Relaxed surfaces of Zr5BN4 (I4/m)

Miller indices refer to the conventional cell with roughly a = 7.4 Å, c = 4.7 Å. A slab's termination, or an adsorbate's site, needn't be the most stable one. Unless it was free, the lattice is the bulk crystal's, which may come from another functional.

A (001) slab with OH added as an adsorbate (4 B, 1 H, 16 N, 1 O and 20 Zr atoms), relaxed in r2SCAN with the first 20 atoms held:
42
Lattice="7.3602 0 0 0 7.3602 0 0 0 21.9434" pbc="T T F"
B 3.68 3.68 6.113
Zr 0 0 6.345
N 5.161 0.737 6.288
N 0.737 2.199 6.288
N 6.623 5.161 6.288
N 2.199 6.623 6.288
Zr 2.929 1.445 6.357
Zr 5.916 2.929 6.357
Zr 1.445 4.431 6.357
Zr 4.431 5.916 6.357
B 0 0 8.547
N 2.941 1.473 8.47
N 5.887 2.941 8.47
Zr 3.68 3.68 8.547
N 1.473 4.419 8.47
N 4.419 5.887 8.47
Zr 5.149 0.742 8.62
Zr 0.742 2.211 8.62
Zr 6.618 5.149 8.62
Zr 2.211 6.618 8.62
Zr 2.933 1.462 10.845
Zr 5.884 2.909 10.827
Zr 1.476 4.449 10.823
Zr 4.428 5.899 10.836
B 3.681 3.68 10.87
Zr 0.002 7.359 10.914
N 5.15 0.742 11.021
N 0.733 2.212 10.973
N 6.628 5.147 10.971
N 2.21 6.618 11.015
N 2.876 1.591 13.03
N 4.486 5.794 13.016
Zr 0.739 2.251 13.084
Zr 3.684 3.682 13.069
Zr 6.621 5.11 13.086
Zr 5.081 0.688 13.242
N 5.866 2.927 13.169
N 1.494 4.438 13.166
Zr 2.274 6.641 13.245
B 0.002 7.359 13.37
O 3.665 7.291 14.913
H 3.258 0.653 15.404

A (310) slab with OH added as an adsorbate (8 B, 1 H, 32 N, 1 O and 40 Zr atoms), relaxed in r2SCAN with the first 40 atoms held:
82
Lattice="9.2579 0 0 2.3145 11.6375 0 0 0 22.0173" pbc="T T F"
B 2.315 2.317 6.147
B 6.944 2.317 6.147
Zr 4.629 2.299 6.344
Zr 9.258 2.299 6.344
N 4.629 4.74 6.3
N 9.258 4.74 6.3
N 2.314 7.01 6.296
N 6.943 7.01 6.296
N 4.628 9.266 6.27
N 9.257 9.266 6.27
N 2.315 11.606 6.341
N 6.944 11.606 6.341
Zr 2.315 4.696 6.366
Zr 6.944 4.696 6.366
Zr 4.629 7.004 6.429
Zr 9.258 7.004 6.429
Zr 2.315 9.323 6.364
Zr 6.944 9.323 6.364
Zr 4.629 11.582 6.415
Zr 9.258 11.582 6.415
N 4.629 2.33 8.5
N 9.258 2.33 8.5
N 2.314 4.645 8.483
N 6.943 4.645 8.483
N 4.63 6.959 8.525
N 9.258 6.959 8.525
N 2.314 0.029 8.552
N 6.943 0.029 8.552
Zr 2.314 2.33 8.62
Zr 6.943 2.33 8.62
Zr 4.629 4.637 8.588
Zr 9.258 4.637 8.588
B 2.315 9.308 8.572
B 6.944 9.308 8.572
Zr 0 0.003 8.656
Zr 4.629 0.003 8.656
Zr 2.314 6.983 8.669
Zr 6.943 6.983 8.669
Zr 4.629 9.323 8.677
Zr 9.258 9.323 8.677
Zr 6.944 4.649 10.839
Zr 4.625 2.32 10.86
Zr 9.261 2.323 10.86
Zr 2.314 4.677 10.863
B 4.63 4.653 10.946
B 9.256 4.654 10.946
Zr 4.594 6.98 10.865
Zr 9.291 6.981 10.865
Zr 2.314 9.28 10.941
Zr 6.943 9.315 10.928
Zr 4.625 11.628 10.899
Zr 9.261 11.63 10.898
N 2.314 2.3 10.97
N 6.942 2.3 10.969
N 2.315 6.997 11.025
N 6.944 7.004 11.005
N 4.628 9.314 11.042
N 9.259 9.314 11.043
N 2.313 11.621 11.019
N 6.943 11.625 11.02
Zr 2.312 2.38 13.105
Zr 6.942 2.379 13.103
Zr 6.944 6.961 13.09
Zr 4.628 0.02 13.172
Zr 9.257 0.016 13.169
N 4.629 2.358 13.175
N 9.259 2.359 13.174
Zr 4.63 4.643 13.151
Zr 9.256 4.643 13.151
N 2.313 4.674 13.201
N 6.942 4.694 13.235
N 4.652 6.955 13.191
N 9.234 6.955 13.191
N 6.944 9.228 13.218
N 2.315 9.258 13.202
Zr 4.629 9.262 13.156
Zr 9.259 9.264 13.157
B 2.315 0.007 13.362
B 6.943 0.01 13.363
Zr 2.314 6.961 13.408
O 2.314 6.98 15.39
H 2.322 7.51 16.183

A (310) slab with OH added as an adsorbate (8 B, 1 H, 32 N, 1 O and 40 Zr atoms), relaxed in r2SCAN with the first 40 atoms held:
82
Lattice="9.2579 0 0 2.3145 11.6375 0 0 0 22.0173" pbc="T T F"
B 2.315 2.317 6.147
B 6.944 2.317 6.147
Zr 4.629 2.299 6.344
Zr 9.258 2.299 6.344
N 4.629 4.74 6.3
N 9.258 4.74 6.3
N 2.314 7.01 6.296
N 6.943 7.01 6.296
N 4.628 9.266 6.27
N 9.257 9.266 6.27
N 2.315 11.606 6.341
N 6.944 11.606 6.341
Zr 2.315 4.696 6.366
Zr 6.944 4.696 6.366
Zr 4.629 7.004 6.429
Zr 9.258 7.004 6.429
Zr 2.315 9.323 6.364
Zr 6.944 9.323 6.364
Zr 4.629 11.582 6.415
Zr 9.258 11.582 6.415
N 4.629 2.33 8.5
N 9.258 2.33 8.5
N 2.314 4.645 8.483
N 6.943 4.645 8.483
N 4.63 6.959 8.525
N 9.258 6.959 8.525
N 2.314 0.029 8.552
N 6.943 0.029 8.552
Zr 2.314 2.33 8.62
Zr 6.943 2.33 8.62
Zr 4.629 4.637 8.588
Zr 9.258 4.637 8.588
B 2.315 9.308 8.572
B 6.944 9.308 8.572
Zr 0 0.003 8.656
Zr 4.629 0.003 8.656
Zr 2.314 6.983 8.669
Zr 6.943 6.983 8.669
Zr 4.629 9.323 8.677
Zr 9.258 9.323 8.677
Zr 6.96 4.636 10.841
Zr 4.638 6.98 10.839
Zr 9.262 6.965 10.847
Zr 2.31 0.033 10.917
Zr 4.598 2.321 10.872
Zr 9.269 2.319 10.883
Zr 2.318 4.632 10.869
B 4.64 4.657 10.936
Zr 2.318 9.321 10.921
Zr 6.94 9.322 10.93
Zr 9.241 11.632 10.897
N 2.304 2.315 11.01
N 6.931 2.295 10.962
B 9.264 4.652 10.976
N 2.325 7.009 10.998
N 6.952 7.004 11.009
N 4.631 9.322 11.036
N 9.256 9.314 11.039
N 6.931 11.632 11.03
N 11.559 11.62 11.008
N 9.164 2.272 13.072
Zr 6.936 2.373 13.095
Zr 4.637 4.658 13.138
N 2.389 4.769 13.088
Zr 6.968 6.941 13.099
Zr 2.326 6.968 13.085
Zr 4.638 9.263 13.148
Zr 9.25 9.255 13.149
Zr 4.611 0.035 13.19
N 4.601 2.367 13.196
N 9.274 6.929 13.247
N 4.643 6.959 13.219
N 2.314 9.235 13.21
N 6.941 9.221 13.221
Zr 11.547 11.636 13.16
Zr 2.264 2.418 13.307
Zr 9.31 4.608 13.257
N 6.971 4.678 13.264
B 2.295 0.019 13.389
B 9.237 11.632 13.362
O 1.294 3.456 15
H 0.737 2.849 15.498

A (001) slab with N added as an adsorbate (4 B, 17 N and 20 Zr atoms), relaxed in RPBE with the first 20 atoms held:
41
Lattice="7.4077 0 0 0 7.4077 0 0 0 21.9923" pbc="T T F"
B 3.704 3.704 6.119
Zr 0 0 6.343
N 5.195 0.743 6.272
N 0.743 2.213 6.272
N 6.664 5.195 6.272
N 2.213 6.664 6.272
Zr 2.945 1.452 6.369
Zr 5.956 2.945 6.369
Zr 1.452 4.463 6.369
Zr 4.463 5.956 6.369
N 2.961 1.483 8.499
N 5.925 2.961 8.499
N 1.483 4.447 8.499
N 4.447 5.925 8.499
B 0 0 8.566
Zr 5.18 0.749 8.635
Zr 0.749 2.228 8.635
Zr 3.704 3.704 8.564
Zr 6.659 5.18 8.635
Zr 2.228 6.659 8.635
Zr 2.959 1.468 10.851
Zr 5.943 2.987 10.855
B 3.704 3.701 10.913
Zr 1.475 4.449 10.871
Zr 4.432 5.931 10.868
Zr 0.008 7.373 10.915
N 5.188 0.746 10.979
N 0.739 2.204 10.976
N 6.658 5.197 10.997
N 2.221 6.66 10.999
Zr 5.095 0.818 13.103
Zr 0.764 2.302 13.095
Zr 3.685 3.693 13.134
N 1.551 4.349 13.124
N 2.944 1.486 13.239
N 5.921 2.994 13.2
Zr 6.612 5.164 13.209
N 4.428 5.945 13.232
Zr 2.257 6.63 13.216
B 7.352 0.085 13.729
N 0.462 6.424 14.468

A (001) slab (4 B, 16 N and 20 Zr atoms), relaxed in RPBE with the first 20 atoms held:
40
Lattice="7.4077 0 0 0 7.4077 0 0 0 21.9923" pbc="T T F"
B 3.704 3.704 6.119
Zr 0 0 6.343
N 5.195 0.743 6.272
N 0.743 2.213 6.272
N 6.664 5.195 6.272
N 2.213 6.664 6.272
Zr 2.945 1.452 6.369
Zr 5.956 2.945 6.369
Zr 1.452 4.463 6.369
Zr 4.463 5.956 6.369
N 2.961 1.483 8.499
N 5.925 2.961 8.499
N 1.483 4.447 8.499
N 4.447 5.925 8.499
B 0 0 8.566
Zr 5.18 0.749 8.635
Zr 0.749 2.228 8.635
Zr 3.704 3.704 8.564
Zr 6.659 5.18 8.635
Zr 2.228 6.659 8.635
Zr 7.407 0.002 10.925
Zr 2.954 1.479 10.856
Zr 5.928 2.957 10.857
B 3.703 3.706 10.93
Zr 1.477 4.455 10.856
Zr 4.452 5.932 10.856
N 5.183 0.747 11
N 0.743 2.226 11
N 6.662 5.186 11.001
N 2.222 6.665 11
Zr 5.154 0.763 13.126
Zr 0.758 2.255 13.127
Zr 3.702 3.708 13.15
Zr 6.647 5.16 13.127
Zr 2.249 6.652 13.127
N 2.958 1.493 13.22
N 5.916 2.965 13.22
N 1.486 4.453 13.221
N 4.445 5.923 13.22
B 7.405 0.005 13.37

A (310) slab with N added as an adsorbate (8 B, 33 N and 40 Zr atoms), relaxed in RPBE with the first 40 atoms held:
81
Lattice="9.3231 0 0 2.3308 11.7127 0 0 0 22.0567" pbc="T T F"
B 2.331 2.332 6.143
B 6.992 2.332 6.143
Zr 4.661 2.313 6.35
Zr 9.323 2.313 6.35
N 4.661 4.766 6.282
N 9.323 4.766 6.282
N 2.331 7.055 6.279
N 6.992 7.055 6.279
N 4.661 9.329 6.253
N 9.323 9.329 6.253
N 2.331 11.683 6.323
N 6.992 11.683 6.323
Zr 2.331 4.73 6.374
Zr 6.992 4.73 6.374
Zr 4.662 7.05 6.434
Zr 9.323 7.05 6.434
Zr 2.331 9.382 6.361
Zr 6.992 9.382 6.361
Zr 4.661 11.653 6.42
Zr 9.323 11.653 6.42
N 4.661 2.345 8.519
N 9.323 2.345 8.519
N 2.331 4.675 8.509
N 6.992 4.675 8.509
N 2.331 0.026 8.573
N 6.992 0.026 8.573
Zr 2.331 2.343 8.634
Zr 6.992 2.343 8.634
Zr 4.661 4.667 8.593
Zr 9.323 4.667 8.593
N 4.662 7.007 8.55
N 9.323 7.007 8.55
B 2.331 9.369 8.59
B 6.992 9.369 8.59
Zr 4.661 0.007 8.665
Zr 9.323 0.007 8.665
Zr 2.331 7.027 8.68
Zr 6.992 7.027 8.68
Zr 4.662 9.383 8.687
Zr 9.323 9.383 8.687
Zr 2.329 0.02 10.85
Zr 4.638 2.321 10.907
Zr 9.342 2.325 10.906
Zr 2.329 4.642 10.886
Zr 6.988 4.663 10.864
Zr 4.657 7.026 10.872
Zr 9.33 7.026 10.861
Zr 9.331 11.711 10.926
N 2.328 2.321 10.979
N 6.991 2.319 10.979
B 4.661 4.681 10.969
B 9.318 4.682 10.961
N 2.331 7.047 11.015
N 6.997 7.052 11.008
Zr 2.349 9.398 10.969
Zr 6.98 9.397 10.966
N 9.328 9.375 11.044
N 4.665 9.386 11.051
N 2.333 11.705 11.059
N 6.998 11.698 11.052
Zr 6.994 2.402 13.125
Zr 2.327 7.002 13.125
Zr 7.007 7.003 13.114
Zr 4.713 0.004 13.219
Zr 9.316 0.035 13.241
N 4.64 2.357 13.23
N 9.283 2.395 13.188
Zr 4.677 4.682 13.199
Zr 9.295 4.688 13.19
Zr 4.677 9.261 13.207
Zr 9.34 9.31 13.175
Zr 2.313 2.423 13.259
N 2.32 4.676 13.303
N 6.989 4.708 13.294
N 4.655 7.003 13.292
N 9.323 6.999 13.284
N 2.333 9.275 13.276
N 7.008 9.279 13.265
B 6.998 0.006 13.409
B 4.662 11.504 14.171
N 2.018 0.95 14.77

A (310) slab with N added as an adsorbate (8 B, 33 N and 40 Zr atoms), relaxed in RPBE with the first 40 atoms held:
81
Lattice="9.3231 0 0 2.3308 11.7127 0 0 0 22.0567" pbc="T T F"
B 2.331 2.332 6.143
B 6.992 2.332 6.143
Zr 4.661 2.313 6.35
Zr 9.323 2.313 6.35
N 4.661 4.766 6.282
N 9.323 4.766 6.282
N 2.331 7.055 6.279
N 6.992 7.055 6.279
N 4.661 9.329 6.253
N 9.323 9.329 6.253
N 2.331 11.683 6.323
N 6.992 11.683 6.323
Zr 2.331 4.73 6.374
Zr 6.992 4.73 6.374
Zr 4.662 7.05 6.434
Zr 9.323 7.05 6.434
Zr 2.331 9.382 6.361
Zr 6.992 9.382 6.361
Zr 4.661 11.653 6.42
Zr 9.323 11.653 6.42
N 4.661 2.345 8.519
N 9.323 2.345 8.519
N 2.331 4.675 8.509
N 6.992 4.675 8.509
N 2.331 0.026 8.573
N 6.992 0.026 8.573
Zr 2.331 2.343 8.634
Zr 6.992 2.343 8.634
Zr 4.661 4.667 8.593
Zr 9.323 4.667 8.593
N 4.662 7.007 8.55
N 9.323 7.007 8.55
B 2.331 9.369 8.59
B 6.992 9.369 8.59
Zr 4.661 0.007 8.665
Zr 9.323 0.007 8.665
Zr 2.331 7.027 8.68
Zr 6.992 7.027 8.68
Zr 4.662 9.383 8.687
Zr 9.323 9.383 8.687
Zr 4.646 2.317 10.894
Zr 9.323 2.321 10.891
Zr 2.33 4.668 10.872
Zr 6.99 4.667 10.862
Zr 9.33 7.03 10.863
Zr 4.665 7.05 10.889
Zr 4.666 11.7 10.859
Zr 9.308 11.706 10.929
N 9.314 0.002 11.039
N 2.325 2.311 10.977
N 6.977 2.314 10.977
B 4.658 4.685 10.967
B 9.319 4.68 10.961
N 2.336 7.047 11.017
N 7.002 7.042 11.003
Zr 2.358 9.395 10.971
Zr 6.969 9.395 10.977
N 9.324 9.374 11.046
N 4.666 9.376 11.059
N 6.99 11.708 11.056
Zr 6.968 2.402 13.133
Zr 2.323 6.995 13.126
Zr 7.031 6.984 13.111
Zr 9.258 0.056 13.202
Zr 2.294 2.448 13.151
N 4.648 2.376 13.238
N 9.304 2.373 13.221
Zr 4.66 4.667 13.2
Zr 9.308 4.671 13.191
N 7.068 9.204 13.202
Zr 9.327 9.308 13.171
Zr 4.65 0.034 13.266
N 2.337 4.71 13.311
N 6.991 4.705 13.3
N 4.671 7.035 13.284
N 9.332 6.997 13.281
N 2.367 9.294 13.289
Zr 4.67 9.289 13.287
B 6.973 0.011 13.423
B 2.299 0.156 14.01
N 5.287 10.853 14.644

A (310) slab (8 B, 32 N and 40 Zr atoms), relaxed in RPBE with the first 40 atoms held:
80
Lattice="9.3231 0 0 2.3308 11.7127 0 0 0 22.0567" pbc="T T F"
B 2.331 2.332 6.143
B 6.992 2.332 6.143
Zr 4.661 2.313 6.35
Zr 9.323 2.313 6.35
N 4.661 4.766 6.282
N 9.323 4.766 6.282
N 2.331 7.055 6.279
N 6.992 7.055 6.279
N 4.661 9.329 6.253
N 9.323 9.329 6.253
N 2.331 11.683 6.323
N 6.992 11.683 6.323
Zr 2.331 4.73 6.374
Zr 6.992 4.73 6.374
Zr 4.662 7.05 6.434
Zr 9.323 7.05 6.434
Zr 2.331 9.382 6.361
Zr 6.992 9.382 6.361
Zr 4.661 11.653 6.42
Zr 9.323 11.653 6.42
N 4.661 2.345 8.519
N 9.323 2.345 8.519
N 2.331 4.675 8.509
N 6.992 4.675 8.509
N 2.331 0.026 8.573
N 6.992 0.026 8.573
Zr 2.331 2.343 8.634
Zr 6.992 2.343 8.634
Zr 4.661 4.667 8.593
Zr 9.323 4.667 8.593
N 4.662 7.007 8.55
N 9.323 7.007 8.55
B 2.331 9.369 8.59
B 6.992 9.369 8.59
Zr 4.661 0.007 8.665
Zr 9.323 0.007 8.665
Zr 2.331 7.027 8.68
Zr 6.992 7.027 8.68
Zr 4.662 9.383 8.687
Zr 9.323 9.383 8.687
Zr 4.662 2.332 10.892
Zr 9.323 2.332 10.892
Zr 2.331 4.676 10.871
Zr 6.993 4.676 10.871
Zr 4.661 7.028 10.87
Zr 9.322 7.028 10.87
Zr 4.661 11.709 10.924
Zr 9.323 11.71 10.925
N 2.329 2.316 10.989
N 6.991 2.317 10.989
B 4.662 4.684 10.97
B 9.323 4.684 10.97
N 2.331 7.047 11.02
N 6.993 7.047 11.02
Zr 2.331 9.382 10.963
Zr 6.992 9.382 10.963
N 2.33 11.706 11.042
N 6.991 11.706 11.042
N 4.661 9.375 11.055
N 9.323 9.375 11.055
Zr 2.329 2.399 13.141
Zr 6.99 2.399 13.14
Zr 2.332 7.005 13.128
Zr 6.993 7.005 13.128
Zr 4.66 0.023 13.209
Zr 9.322 0.023 13.209
N 4.663 2.372 13.236
N 9.324 2.372 13.236
Zr 4.661 4.675 13.197
Zr 9.323 4.674 13.197
Zr 4.662 9.318 13.186
Zr 9.324 9.318 13.186
N 2.33 4.721 13.297
N 6.991 4.721 13.296
N 4.661 6.999 13.289
N 9.323 7 13.288
N 2.33 9.29 13.278
N 6.992 9.29 13.277
B 2.331 0.009 13.414
B 6.993 0.01 13.411
